Relaxed surfaces of Ta2N (P-31m)

Miller indices refer to the conventional cell with roughly a = 5.3 Å, c = 4.9 Å. A slab's termination, or an adsorbate's site, needn't be the most stable one. Unless it was free, the lattice is the bulk crystal's, which may come from another functional.

A (11-21) slab (24 N and 48 Ta atoms), relaxed in r2SCAN:
72
Lattice="7.2314 0 0 -2.8436 14.1805 0 0 0 24.2252" pbc="T T F"
N 7.22 0.015 7.622
N -1.171 10.83 8.416
N 0.748 13.194 8.425
N 0.22 3.78 8.476
N 2.169 6.128 8.455
Ta -1.443 13.013 8.459
Ta 5.36 3.66 8.636
Ta 0.004 5.947 8.628
Ta 1.919 8.2 8.601
Ta 3.979 10.682 8.625
Ta 3.291 1.087 8.673
Ta 0.428 1.628 8.737
Ta 2.901 13.415 8.719
Ta 4.298 6.309 8.838
Ta -0.936 8.702 8.832
Ta 2.308 4.035 8.906
Ta 0.902 11.107 8.868
N 3.826 2.797 9.776
N 2.408 9.87 9.769
Ta 5.346 1.539 10.722
Ta -1.315 10.982 10.747
Ta 0.602 13.309 10.748
Ta 0.082 3.897 10.807
Ta 2.001 6.239 10.801
Ta 3.919 8.639 10.754
N 0.249 1.745 10.884
N 4.155 6.499 10.922
N -1.165 8.816 10.917
N 2.743 13.584 10.875
Ta 2.379 2.021 11.149
Ta 2.897 11.444 11.13
Ta -2.363 13.792 11.059
Ta 4.322 4.345 11.176
Ta -0.952 6.697 11.171
Ta 0.982 9.071 11.16
N 0.511 5.506 12.143
N -0.904 12.592 12.082
Ta 2.517 13.752 13.049
Ta 0.072 1.896 13.076
Ta 3.942 6.653 13.095
Ta -1.374 9.027 13.066
Ta 0.559 11.4 13.054
Ta 1.97 4.306 13.166
N 2.203 2.172 13.341
N 0.772 9.281 13.308
N 2.684 11.599 13.303
Ta 2.37 0.02 13.418
N 4.096 4.513 13.35
Ta 4.838 11.858 13.425
Ta 4.336 2.378 13.503
Ta 6.237 4.788 13.477
Ta 0.922 7.116 13.478
Ta 2.92 9.458 13.471
N 5.857 1.12 14.449
N 4.431 8.227 14.456
Ta -2.7 14.063 15.319
Ta -1.295 6.99 15.357
Ta 0.543 9.395 15.394
Ta 2.541 11.788 15.388
Ta 2.024 2.289 15.488
Ta 3.938 4.682 15.506
Ta 4.323 0.257 15.589
Ta 6.392 2.83 15.552
Ta 2.86 7.415 15.6
Ta 4.92 9.898 15.624
Ta -0.397 12.15 15.597
N 2.231 0.137 15.749
N 6.091 4.903 15.8
Ta 1.051 5.085 15.766
N 0.778 7.268 15.809
N 4.67 11.969 15.771
N 2.462 3.902 16.603

A (11-21) slab with H added as an adsorbate (1 H, 24 N and 48 Ta atoms), relaxed in r2SCAN with the first 47 atoms held:
73
Lattice="7.2314 0 0 -2.8436 14.1805 0 0 0 24.2252" pbc="T T F"
N 7.22 0.015 6.372
N 0.22 3.78 7.226
N 2.169 6.128 7.205
N -1.171 10.83 7.166
Ta -1.443 13.013 7.209
N 0.748 13.194 7.175
Ta 3.291 1.087 7.423
Ta 5.36 3.66 7.386
Ta 0.004 5.947 7.378
Ta 1.919 8.2 7.351
Ta 3.979 10.682 7.375
Ta 0.428 1.628 7.487
Ta 2.901 13.415 7.469
Ta 4.298 6.309 7.588
Ta -0.936 8.702 7.582
Ta 0.902 11.107 7.618
Ta 2.308 4.035 7.656
N 3.826 2.797 8.526
N 2.408 9.87 8.519
Ta 5.346 1.539 9.472
Ta 3.919 8.639 9.504
Ta -1.315 10.982 9.497
Ta 0.602 13.309 9.498
N 0.249 1.745 9.634
Ta 0.082 3.897 9.557
Ta 2.001 6.239 9.551
N 2.743 13.584 9.625
N 4.155 6.499 9.672
N -1.165 8.816 9.667
Ta -2.363 13.792 9.809
Ta 2.379 2.021 9.899
Ta 4.322 4.345 9.926
Ta -0.952 6.697 9.921
Ta 0.982 9.071 9.91
Ta 2.897 11.444 9.88
N -0.904 12.592 10.832
N 0.511 5.506 10.893
Ta 0.072 1.896 11.826
Ta 3.942 6.653 11.845
Ta -1.374 9.027 11.816
Ta 0.559 11.4 11.804
Ta 2.517 13.752 11.799
Ta 1.97 4.306 11.916
N 2.203 2.172 12.091
N 4.096 4.513 12.1
N 0.772 9.281 12.058
N 2.684 11.599 12.053
Ta 2.381 0.021 12.16
Ta 4.336 2.38 12.247
Ta 6.243 4.779 12.226
Ta 0.921 7.113 12.228
Ta 2.922 9.456 12.225
Ta 4.84 11.855 12.167
N 5.884 1.098 13.186
N 4.431 8.224 13.208
Ta -2.662 14.029 14.035
Ta -1.291 6.984 14.102
Ta 0.55 9.388 14.146
Ta 2.544 11.785 14.138
Ta 1.999 2.289 14.227
Ta 3.933 4.692 14.245
Ta 6.356 2.782 14.341
Ta 2.858 7.399 14.345
Ta -0.37 12.144 14.345
Ta 4.351 0.31 14.37
Ta 4.928 9.891 14.374
N 2.258 0.131 14.477
N 6.089 4.882 14.539
Ta 1.043 5.07 14.524
N 4.691 11.955 14.511
N 0.778 7.252 14.563
N 2.479 3.88 15.347
H 5.099 1.767 15.458

A (11-21) slab with H added as an adsorbate (1 H, 24 N and 48 Ta atoms), relaxed in r2SCAN with the first 47 atoms held:
73
Lattice="7.2314 0 0 -2.8436 14.1805 0 0 0 24.2252" pbc="T T F"
N 7.22 0.015 6.372
N 0.22 3.78 7.226
N 2.169 6.128 7.205
N -1.171 10.83 7.166
Ta -1.443 13.013 7.209
N 0.748 13.194 7.175
Ta 3.291 1.087 7.423
Ta 5.36 3.66 7.386
Ta 0.004 5.947 7.378
Ta 1.919 8.2 7.351
Ta 3.979 10.682 7.375
Ta 0.428 1.628 7.487
Ta 2.901 13.415 7.469
Ta 4.298 6.309 7.588
Ta -0.936 8.702 7.582
Ta 0.902 11.107 7.618
Ta 2.308 4.035 7.656
N 3.826 2.797 8.526
N 2.408 9.87 8.519
Ta 5.346 1.539 9.472
Ta 3.919 8.639 9.504
Ta -1.315 10.982 9.497
Ta 0.602 13.309 9.498
N 0.249 1.745 9.634
Ta 0.082 3.897 9.557
Ta 2.001 6.239 9.551
N 2.743 13.584 9.625
N 4.155 6.499 9.672
N -1.165 8.816 9.667
Ta -2.363 13.792 9.809
Ta 2.379 2.021 9.899
Ta 4.322 4.345 9.926
Ta -0.952 6.697 9.921
Ta 0.982 9.071 9.91
Ta 2.897 11.444 9.88
N -0.904 12.592 10.832
N 0.511 5.506 10.893
Ta 0.072 1.896 11.826
Ta 3.942 6.653 11.845
Ta -1.374 9.027 11.816
Ta 0.559 11.4 11.804
Ta 2.517 13.752 11.799
Ta 1.97 4.306 11.916
N 2.203 2.172 12.091
N 4.096 4.513 12.1
N 0.772 9.281 12.058
N 2.684 11.599 12.053
Ta 2.368 0.022 12.17
Ta 4.335 2.379 12.249
Ta 6.235 4.791 12.225
Ta 0.925 7.11 12.222
Ta 2.916 9.461 12.229
Ta 4.843 11.851 12.168
N 5.85 1.126 13.195
N 4.428 8.233 13.209
Ta -1.304 6.989 14.107
Ta 0.526 9.373 14.137
Ta 2.561 11.814 14.129
Ta -2.706 14.082 14.066
Ta 2.023 2.296 14.238
Ta 4.317 0.275 14.341
Ta 6.388 2.837 14.3
Ta 3.935 4.681 14.257
Ta 2.856 7.41 14.347
Ta 4.913 9.904 14.374
Ta -0.419 12.176 14.358
N 2.224 0.145 14.498
Ta 1.048 5.087 14.512
N 0.771 7.272 14.546
N 4.666 11.984 14.504
N 6.088 4.907 14.551
H 1.013 11.027 15.172
N 2.456 3.906 15.356

A (11-21) slab with N added as an adsorbate (25 N and 48 Ta atoms), relaxed in r2SCAN with the first 47 atoms held:
73
Lattice="7.2314 0 0 -2.8436 14.1805 0 0 0 24.2252" pbc="T T F"
N 7.22 0.015 6.372
N 0.22 3.78 7.226
N 2.169 6.128 7.205
N -1.171 10.83 7.166
Ta -1.443 13.013 7.209
N 0.748 13.194 7.175
Ta 3.291 1.087 7.423
Ta 5.36 3.66 7.386
Ta 0.004 5.947 7.378
Ta 1.919 8.2 7.351
Ta 3.979 10.682 7.375
Ta 0.428 1.628 7.487
Ta 2.901 13.415 7.469
Ta 4.298 6.309 7.588
Ta -0.936 8.702 7.582
Ta 0.902 11.107 7.618
Ta 2.308 4.035 7.656
N 3.826 2.797 8.526
N 2.408 9.87 8.519
Ta 5.346 1.539 9.472
Ta 3.919 8.639 9.504
Ta -1.315 10.982 9.497
Ta 0.602 13.309 9.498
N 0.249 1.745 9.634
Ta 0.082 3.897 9.557
Ta 2.001 6.239 9.551
N 2.743 13.584 9.625
N 4.155 6.499 9.672
N -1.165 8.816 9.667
Ta -2.363 13.792 9.809
Ta 2.379 2.021 9.899
Ta 4.322 4.345 9.926
Ta -0.952 6.697 9.921
Ta 0.982 9.071 9.91
Ta 2.897 11.444 9.88
N -0.904 12.592 10.832
N 0.511 5.506 10.893
Ta 0.072 1.896 11.826
Ta 3.942 6.653 11.845
Ta -1.374 9.027 11.816
Ta 0.559 11.4 11.804
Ta 2.517 13.752 11.799
Ta 1.97 4.306 11.916
N 2.203 2.172 12.091
N 4.096 4.513 12.1
N 0.772 9.281 12.058
N 2.684 11.599 12.053
Ta 2.352 0.021 12.168
Ta 4.332 2.377 12.247
Ta 6.236 4.784 12.226
Ta 0.915 7.122 12.219
Ta 2.913 9.468 12.237
Ta 4.829 11.886 12.165
N 5.857 1.129 13.178
N 4.429 8.222 13.193
Ta -1.297 6.993 14.101
Ta -2.712 14.073 14.067
Ta 2.007 2.302 14.237
Ta 0.564 9.413 14.214
Ta 2.513 11.776 14.198
Ta 4.301 0.283 14.292
Ta 6.382 2.83 14.301
Ta 3.936 4.678 14.256
Ta 2.858 7.381 14.316
Ta 4.944 9.921 14.304
Ta -0.385 12.167 14.445
N 2.208 0.156 14.504
N 6.081 4.905 14.547
Ta 1.036 5.078 14.511
N 0.771 7.264 14.538
N 4.661 11.992 14.497
N 1.035 11.011 15.309
N 2.455 3.907 15.355

A (11-21) slab with N added as an adsorbate (25 N and 48 Ta atoms), relaxed in r2SCAN with the first 47 atoms held:
73
Lattice="7.2314 0 0 -2.8436 14.1805 0 0 0 24.2252" pbc="T T F"
N 7.22 0.015 6.372
N 0.22 3.78 7.226
N 2.169 6.128 7.205
N -1.171 10.83 7.166
Ta -1.443 13.013 7.209
N 0.748 13.194 7.175
Ta 3.291 1.087 7.423
Ta 5.36 3.66 7.386
Ta 0.004 5.947 7.378
Ta 1.919 8.2 7.351
Ta 3.979 10.682 7.375
Ta 0.428 1.628 7.487
Ta 2.901 13.415 7.469
Ta 4.298 6.309 7.588
Ta -0.936 8.702 7.582
Ta 0.902 11.107 7.618
Ta 2.308 4.035 7.656
N 3.826 2.797 8.526
N 2.408 9.87 8.519
Ta 5.346 1.539 9.472
Ta 3.919 8.639 9.504
Ta -1.315 10.982 9.497
Ta 0.602 13.309 9.498
N 0.249 1.745 9.634
Ta 0.082 3.897 9.557
Ta 2.001 6.239 9.551
N 2.743 13.584 9.625
N 4.155 6.499 9.672
N -1.165 8.816 9.667
Ta -2.363 13.792 9.809
Ta 2.379 2.021 9.899
Ta 4.322 4.345 9.926
Ta -0.952 6.697 9.921
Ta 0.982 9.071 9.91
Ta 2.897 11.444 9.88
N -0.904 12.592 10.832
N 0.511 5.506 10.893
Ta 0.072 1.896 11.826
Ta 3.942 6.653 11.845
Ta -1.374 9.027 11.816
Ta 0.559 11.4 11.804
Ta 2.517 13.752 11.799
Ta 1.97 4.306 11.916
N 2.203 2.172 12.091
N 4.096 4.513 12.1
N 0.772 9.281 12.058
N 2.684 11.599 12.053
Ta 2.372 0.021 12.168
Ta 4.337 2.383 12.241
Ta 6.236 4.787 12.227
Ta 0.922 7.11 12.229
Ta 2.918 9.459 12.221
Ta 4.842 11.86 12.168
N 5.861 1.125 13.187
N 4.451 8.207 13.169
Ta -1.283 6.994 14.123
Ta 2.55 11.761 14.141
Ta -2.695 14.059 14.057
Ta 2.02 2.29 14.236
Ta 0.595 9.406 14.152
Ta 4.337 0.29 14.348
Ta 6.383 2.828 14.304
Ta 3.943 4.659 14.253
Ta 2.84 7.476 14.329
Ta -0.393 12.159 14.336
Ta 4.853 9.9 14.367
N 2.245 0.148 14.493
N 6.085 4.904 14.545
Ta 1.041 5.072 14.523
N 4.718 11.986 14.505
N 0.763 7.229 14.558
N 2.676 9.653 14.591
N 2.466 3.912 15.361

A (11-21) slab (24 N and 48 Ta atoms), relaxed in HSE06+D4 with the first 47 atoms held:
72
Lattice="7.2314 0 0 -2.8436 14.1805 0 0 0 24.2252" pbc="T T F"
N 7.22 0.015 6.372
N 0.22 3.78 7.226
N 2.169 6.128 7.205
N -1.171 10.83 7.166
Ta -1.443 13.013 7.209
N 0.748 13.194 7.175
Ta 3.291 1.087 7.423
Ta 5.36 3.66 7.386
Ta 0.004 5.947 7.378
Ta 1.919 8.2 7.351
Ta 3.979 10.682 7.375
Ta 0.428 1.628 7.487
Ta 2.901 13.415 7.469
Ta 4.298 6.309 7.588
Ta -0.936 8.702 7.582
Ta 0.902 11.107 7.618
Ta 2.308 4.035 7.656
N 3.826 2.797 8.526
N 2.408 9.87 8.519
Ta 5.346 1.539 9.472
Ta 3.919 8.639 9.504
Ta -1.315 10.982 9.497
Ta 0.602 13.309 9.498
N 0.249 1.745 9.634
Ta 0.082 3.897 9.557
Ta 2.001 6.239 9.551
N 2.743 13.584 9.625
N 4.155 6.499 9.672
N -1.165 8.816 9.667
Ta -2.363 13.792 9.809
Ta 2.379 2.021 9.899
Ta 4.322 4.345 9.926
Ta -0.952 6.697 9.921
Ta 0.982 9.071 9.91
Ta 2.897 11.444 9.88
N -0.904 12.592 10.832
N 0.511 5.506 10.893
Ta 0.072 1.896 11.826
Ta 3.942 6.653 11.845
Ta -1.374 9.027 11.816
Ta 0.559 11.4 11.804
Ta 2.517 13.752 11.799
Ta 1.97 4.306 11.916
N 2.203 2.172 12.091
N 4.096 4.513 12.1
N 0.772 9.281 12.058
N 2.684 11.599 12.053
Ta 2.366 0.024 12.15
Ta 4.334 2.38 12.241
Ta 6.233 4.792 12.21
Ta 0.916 7.119 12.211
Ta 2.918 9.46 12.207
Ta 4.834 11.865 12.159
N 5.856 1.124 13.18
N 4.428 8.23 13.187
Ta -2.7 14.064 14.045
Ta -1.296 6.99 14.082
Ta 0.539 9.396 14.13
Ta 2.542 11.791 14.126
Ta 2.023 2.29 14.223
Ta 3.938 4.683 14.241
Ta 4.322 0.26 14.31
Ta 6.388 2.831 14.279
Ta 2.861 7.419 14.328
Ta 4.916 9.897 14.349
Ta -0.398 12.152 14.332
N 2.234 0.138 14.464
N 6.092 4.901 14.513
Ta 1.052 5.087 14.49
N 0.781 7.269 14.521
N 4.672 11.967 14.485
N 2.459 3.906 15.323

A (11-21) slab with N added as an adsorbate (25 N and 48 Ta atoms), relaxed in HSE06+D4 with the first 47 atoms held:
73
Lattice="7.2314 0 0 -2.8436 14.1805 0 0 0 24.2252" pbc="T T F"
N 7.22 0.015 6.372
N 0.22 3.78 7.226
N 2.169 6.128 7.205
N -1.171 10.83 7.166
Ta -1.443 13.013 7.209
N 0.748 13.194 7.175
Ta 3.291 1.087 7.423
Ta 5.36 3.66 7.386
Ta 0.004 5.947 7.378
Ta 1.919 8.2 7.351
Ta 3.979 10.682 7.375
Ta 0.428 1.628 7.487
Ta 2.901 13.415 7.469
Ta 4.298 6.309 7.588
Ta -0.936 8.702 7.582
Ta 0.902 11.107 7.618
Ta 2.308 4.035 7.656
N 3.826 2.797 8.526
N 2.408 9.87 8.519
Ta 5.346 1.539 9.472
Ta 3.919 8.639 9.504
Ta -1.315 10.982 9.497
Ta 0.602 13.309 9.498
N 0.249 1.745 9.634
Ta 0.082 3.897 9.557
Ta 2.001 6.239 9.551
N 2.743 13.584 9.625
N 4.155 6.499 9.672
N -1.165 8.816 9.667
Ta -2.363 13.792 9.809
Ta 2.379 2.021 9.899
Ta 4.322 4.345 9.926
Ta -0.952 6.697 9.921
Ta 0.982 9.071 9.91
Ta 2.897 11.444 9.88
N -0.904 12.592 10.832
N 0.511 5.506 10.893
Ta 0.072 1.896 11.826
Ta 3.942 6.653 11.845
Ta -1.374 9.027 11.816
Ta 0.559 11.4 11.804
Ta 2.517 13.752 11.799
Ta 1.97 4.306 11.916
N 2.203 2.172 12.091
N 4.096 4.513 12.1
N 0.772 9.281 12.058
N 2.684 11.599 12.053
Ta 4.828 11.893 12.149
Ta 2.348 0.023 12.151
Ta 4.33 2.379 12.234
Ta 6.234 4.787 12.21
Ta 0.911 7.124 12.202
Ta 2.912 9.468 12.223
N 5.854 1.131 13.159
N 4.427 8.224 13.174
Ta -2.711 14.07 14.045
Ta -1.296 6.992 14.075
Ta 2.007 2.301 14.22
Ta 3.937 4.678 14.24
Ta 0.564 9.413 14.197
Ta 2.514 11.776 14.181
Ta 4.301 0.285 14.27
Ta 6.378 2.825 14.279
Ta 2.857 7.384 14.292
Ta 4.94 9.919 14.281
Ta -0.384 12.166 14.42
N 2.212 0.154 14.467
N 6.084 4.899 14.508
Ta 1.036 5.077 14.486
N 0.775 7.262 14.499
N 4.663 11.988 14.458
N 2.454 3.907 15.322
N 1.035 11.011 15.278

A (11-21) slab with N added as an adsorbate (25 N and 48 Ta atoms), relaxed in HSE06+D4 with the first 47 atoms held:
73
Lattice="7.2314 0 0 -2.8436 14.1805 0 0 0 24.2252" pbc="T T F"
N 7.22 0.015 6.372
N 0.22 3.78 7.226
N 2.169 6.128 7.205
N -1.171 10.83 7.166
Ta -1.443 13.013 7.209
N 0.748 13.194 7.175
Ta 3.291 1.087 7.423
Ta 5.36 3.66 7.386
Ta 0.004 5.947 7.378
Ta 1.919 8.2 7.351
Ta 3.979 10.682 7.375
Ta 0.428 1.628 7.487
Ta 2.901 13.415 7.469
Ta 4.298 6.309 7.588
Ta -0.936 8.702 7.582
Ta 0.902 11.107 7.618
Ta 2.308 4.035 7.656
N 3.826 2.797 8.526
N 2.408 9.87 8.519
Ta 5.346 1.539 9.472
Ta 3.919 8.639 9.504
Ta -1.315 10.982 9.497
Ta 0.602 13.309 9.498
N 0.249 1.745 9.634
Ta 0.082 3.897 9.557
Ta 2.001 6.239 9.551
N 2.743 13.584 9.625
N 4.155 6.499 9.672
N -1.165 8.816 9.667
Ta -2.363 13.792 9.809
Ta 2.379 2.021 9.899
Ta 4.322 4.345 9.926
Ta -0.952 6.697 9.921
Ta 0.982 9.071 9.91
Ta 2.897 11.444 9.88
N -0.904 12.592 10.832
N 0.511 5.506 10.893
Ta 0.072 1.896 11.826
Ta 3.942 6.653 11.845
Ta -1.374 9.027 11.816
Ta 0.559 11.4 11.804
Ta 2.517 13.752 11.799
Ta 1.97 4.306 11.916
N 2.203 2.172 12.091
N 4.096 4.513 12.1
N 0.772 9.281 12.058
N 2.684 11.599 12.053
Ta 2.369 0.024 12.149
Ta 4.84 11.864 12.149
Ta 4.333 2.385 12.228
Ta 6.232 4.791 12.208
Ta 0.92 7.112 12.212
Ta 2.91 9.461 12.211
N 5.86 1.129 13.168
N 4.448 8.209 13.152
Ta -2.692 14.063 14.032
Ta -1.282 6.993 14.093
Ta 0.595 9.405 14.137
Ta 2.558 11.761 14.128
Ta 2.021 2.292 14.222
Ta 3.944 4.658 14.237
Ta 4.34 0.3 14.326
Ta 6.377 2.826 14.284
Ta 2.838 7.487 14.304
Ta 4.846 9.904 14.336
Ta -0.396 12.168 14.316
N 2.249 0.153 14.459
N 6.084 4.902 14.507
Ta 1.038 5.07 14.495
N 0.765 7.228 14.517
N 4.72 11.989 14.469
N 2.679 9.656 14.553
N 2.462 3.919 15.33

A (11-21) slab with OH added as an adsorbate (1 H, 24 N, 1 O and 48 Ta atoms), relaxed in r2SCAN with the first 47 atoms held:
74
Lattice="7.2314 0 0 -2.8436 14.1805 0 0 0 24.2252" pbc="T T F"
N 7.22 0.015 6.372
N 0.22 3.78 7.226
N 2.169 6.128 7.205
N -1.171 10.83 7.166
Ta -1.443 13.013 7.209
N 0.748 13.194 7.175
Ta 3.291 1.087 7.423
Ta 5.36 3.66 7.386
Ta 0.004 5.947 7.378
Ta 1.919 8.2 7.351
Ta 3.979 10.682 7.375
Ta 0.428 1.628 7.487
Ta 2.901 13.415 7.469
Ta 4.298 6.309 7.588
Ta -0.936 8.702 7.582
Ta 0.902 11.107 7.618
Ta 2.308 4.035 7.656
N 3.826 2.797 8.526
N 2.408 9.87 8.519
Ta 5.346 1.539 9.472
Ta 3.919 8.639 9.504
Ta -1.315 10.982 9.497
Ta 0.602 13.309 9.498
N 0.249 1.745 9.634
Ta 0.082 3.897 9.557
Ta 2.001 6.239 9.551
N 2.743 13.584 9.625
N 4.155 6.499 9.672
N -1.165 8.816 9.667
Ta -2.363 13.792 9.809
Ta 2.379 2.021 9.899
Ta 4.322 4.345 9.926
Ta -0.952 6.697 9.921
Ta 0.982 9.071 9.91
Ta 2.897 11.444 9.88
N -0.904 12.592 10.832
N 0.511 5.506 10.893
Ta 0.072 1.896 11.826
Ta 3.942 6.653 11.845
Ta -1.374 9.027 11.816
Ta 0.559 11.4 11.804
Ta 2.517 13.752 11.799
Ta 1.97 4.306 11.916
N 2.203 2.172 12.091
N 4.096 4.513 12.1
N 0.772 9.281 12.058
N 2.684 11.599 12.053
Ta 2.387 0.021 12.157
Ta 4.34 2.376 12.243
Ta 6.245 4.777 12.231
Ta 0.922 7.112 12.231
Ta 2.923 9.456 12.225
Ta 4.843 11.851 12.164
N 5.881 1.102 13.222
N 4.433 8.222 13.208
Ta -2.652 14.017 14.016
Ta -1.285 6.988 14.106
Ta 0.556 9.39 14.147
Ta 2.546 11.793 14.134
Ta 1.974 2.289 14.212
Ta 3.93 4.712 14.234
Ta 2.863 7.398 14.348
Ta -0.364 12.141 14.346
Ta 4.346 0.311 14.406
Ta 6.366 2.792 14.369
Ta 4.928 9.887 14.377
N 2.26 0.132 14.476
N 6.084 4.887 14.549
Ta 1.045 5.067 14.532
N 4.701 11.95 14.51
N 0.784 7.248 14.569
N 2.521 3.851 15.348
O 5.114 1.759 15.822
H 4.423 2.315 16.211

A (11-21) slab with OH added as an adsorbate (1 H, 24 N, 1 O and 48 Ta atoms), relaxed in r2SCAN with the first 47 atoms held:
74
Lattice="7.2314 0 0 -2.8436 14.1805 0 0 0 24.2252" pbc="T T F"
N 7.22 0.015 6.372
N 0.22 3.78 7.226
N 2.169 6.128 7.205
N -1.171 10.83 7.166
Ta -1.443 13.013 7.209
N 0.748 13.194 7.175
Ta 3.291 1.087 7.423
Ta 5.36 3.66 7.386
Ta 0.004 5.947 7.378
Ta 1.919 8.2 7.351
Ta 3.979 10.682 7.375
Ta 0.428 1.628 7.487
Ta 2.901 13.415 7.469
Ta 4.298 6.309 7.588
Ta -0.936 8.702 7.582
Ta 0.902 11.107 7.618
Ta 2.308 4.035 7.656
N 3.826 2.797 8.526
N 2.408 9.87 8.519
Ta 5.346 1.539 9.472
Ta 3.919 8.639 9.504
Ta -1.315 10.982 9.497
Ta 0.602 13.309 9.498
N 0.249 1.745 9.634
Ta 0.082 3.897 9.557
Ta 2.001 6.239 9.551
N 2.743 13.584 9.625
N 4.155 6.499 9.672
N -1.165 8.816 9.667
Ta -2.363 13.792 9.809
Ta 2.379 2.021 9.899
Ta 4.322 4.345 9.926
Ta -0.952 6.697 9.921
Ta 0.982 9.071 9.91
Ta 2.897 11.444 9.88
N -0.904 12.592 10.832
N 0.511 5.506 10.893
Ta 0.072 1.896 11.826
Ta 3.942 6.653 11.845
Ta -1.374 9.027 11.816
Ta 0.559 11.4 11.804
Ta 2.517 13.752 11.799
Ta 1.97 4.306 11.916
N 2.203 2.172 12.091
N 4.096 4.513 12.1
N 0.772 9.281 12.058
N 2.684 11.599 12.053
Ta 2.384 0.013 12.188
Ta 4.335 2.389 12.238
Ta 6.239 4.791 12.225
Ta 0.919 7.113 12.228
Ta 2.917 9.458 12.233
Ta 4.836 11.847 12.159
N 5.849 1.11 13.182
N 4.427 8.233 13.213
Ta -2.674 14.077 14.036
Ta -1.303 6.987 14.108
Ta 0.531 9.369 14.13
Ta 2.594 11.747 14.124
Ta 2.038 2.299 14.228
Ta 6.359 2.809 14.305
Ta 3.936 4.687 14.253
Ta 2.851 7.41 14.348
Ta 4.377 0.288 14.403
Ta 4.931 9.909 14.371
Ta -0.408 12.154 14.41
N 2.23 0.179 14.487
N 6.086 4.894 14.545
Ta 1.041 5.075 14.517
N 4.713 11.987 14.521
N 0.772 7.256 14.564
N 2.467 3.908 15.359
O 1.27 12.777 15.688
H 1.415 12.579 16.617
